Relaxed surfaces of Ca4Tm2Pb2CO (P4/mmm)

Miller indices refer to the conventional cell with roughly a = 4.8 Å, c = 9.7 Å. A slab's termination, or an adsorbate's site, needn't be the most stable one. Unless it was free, the lattice is the bulk crystal's, which may come from another functional.

A (001) slab (2 C, 8 Ca, 2 O, 4 Pb and 4 Tm atoms), relaxed in r2SCAN with the first 10 atoms held:
20
Lattice="4.8343 0 0 0 4.8343 0 0 0 32.3823" pbc="T T F"
Pb 2.417 2.417 12.501
Ca 0 0 12.568
O 0 0 14.983
Ca 2.417 0 14.983
Ca 0 2.417 14.983
Ca 0 0 17.399
Pb 2.417 2.417 17.466
C 0 0 19.858
Tm 2.417 0 19.858
Tm 0 2.417 19.858
Ca 0 0 7.505
Pb 2.417 2.417 7.9
C 0 0 10.073
Tm 2.417 0 10.073
Tm 0 2.417 10.073
Ca 0 0 22.337
Pb 2.417 2.417 22.25
O 0 0 24.668
Ca 2.417 0 24.795
Ca 0 2.417 24.795

A (100) slab (3 C, 12 Ca, 3 O, 6 Pb and 6 Tm atoms), relaxed in r2SCAN with the first 10 atoms held:
30
Lattice="4.8343 0 0 0 9.7488 0 0 0 27.3859" pbc="T T F"
O 0 0 12.484
Ca 2.417 0 12.484
Ca 0 2.415 12.484
C 0 4.874 12.484
Tm 2.417 4.874 12.484
Ca 0 7.333 12.484
Ca 0 0 14.902
Pb 2.417 2.482 14.902
Tm 0 4.874 14.902
Pb 2.417 7.267 14.902
Ca 0 2.411 7.518
Ca 0 7.338 7.518
Ca 2.417 0 7.662
C 0 4.874 7.743
Tm 2.417 4.874 7.697
O 0 0 7.783
Pb 2.417 2.497 10.015
Tm 0 4.874 10.048
Pb 2.417 7.252 10.015
Ca 0 0 10.059
O 0 0 17.294
Ca 0 2.377 17.342
C 0 4.874 17.348
Tm 2.417 4.874 17.337
Ca 0 7.372 17.342
Ca 2.417 0 17.387
Pb 2.417 2.524 19.617
Tm 0 4.874 19.643
Pb 2.417 7.224 19.617
Ca 0 0 19.927

A (110) slab (3 C, 12 Ca, 3 O, 6 Pb and 6 Tm atoms), relaxed in r2SCAN:
30
Lattice="6.8368 0 0 0 9.7488 0 0 0 25.5552" pbc="T T F"
Ca 5.454 0 8.029
Tm 5.391 4.874 8.056
Ca 3.261 2.417 9.241
Ca 3.261 7.331 9.241
C 3.64 4.874 9.342
O 3.625 0 9.373
Pb 6.735 2.482 9.415
Pb 6.735 7.266 9.415
Ca 1.63 0 10.911
Tm 1.602 4.874 10.966
Ca 5.02 0 11.169
Tm 5.011 4.874 11.183
O 6.817 0 12.778
Ca 0.002 2.386 12.778
Pb 3.318 2.488 12.778
C 0.042 4.874 12.778
Pb 3.318 7.26 12.778
Ca 0.002 7.363 12.778
Ca 5.02 0 14.386
Tm 5.011 4.874 14.372
Ca 1.63 0 14.644
Tm 1.602 4.874 14.589
Pb 6.735 2.482 16.14
Pb 6.735 7.266 16.14
O 3.625 0 16.182
C 3.64 4.874 16.213
Ca 3.261 2.417 16.315
Ca 3.261 7.331 16.315
Ca 5.454 0 17.526
Tm 5.391 4.874 17.499

A (201) slab (5 C, 20 Ca, 5 O, 10 Pb and 10 Tm atoms), relaxed in r2SCAN with the first 20 atoms held:
50
Lattice="4.8343 0 0 0 20.0881 0 0 0 26.4494" pbc="T T F"
Pb 2.417 6.471 11.164
Ca 0 16.58 11.18
Ca 0 8.881 11.761
O 0 18.925 11.761
Ca 2.417 18.925 11.761
Ca 0 1.181 12.342
Pb 2.417 11.29 12.358
C 0 3.568 12.934
Tm 2.417 3.568 12.934
Tm 0 13.612 12.934
Ca 0 5.954 13.526
Pb 2.417 15.934 13.51
O 0 8.299 14.107
Ca 2.417 8.299 14.107
Ca 0 18.343 14.107
Pb 2.417 0.664 14.704
Ca 0 10.643 14.688
Tm 0 2.986 15.28
C 0 13.03 15.28
Tm 2.417 13.03 15.28
Ca 0 2.491 7.699
Pb 2.417 12.713 7.801
C 0 4.742 8.337
Tm 0 14.905 8.338
Tm 2.417 4.848 8.399
Ca 0 7.239 8.707
Pb 2.417 17.067 8.932
Ca 2.417 9.621 9.286
Ca 0 19.248 9.315
O 0 9.385 9.554
Ca 0 11.774 9.839
Pb 2.417 1.857 9.883
C 0 14.208 10.541
Tm 0 4.212 10.617
Tm 2.417 14.196 10.608
Ca 0 15.431 15.8
Pb 2.417 5.285 15.877
O 0 17.747 16.506
Ca 2.417 17.694 16.473
Ca 0 7.931 16.561
Pb 2.417 10.236 16.995
Ca 0 20.082 17.207
Tm 2.417 2.389 17.545
C 0 2.458 17.52
Tm 0 12.482 17.52
Pb 2.417 14.711 18.073
Ca 0 4.89 18.166
O 0 7.074 18.617
Ca 2.417 7.547 18.8
Ca 0 16.609 18.859
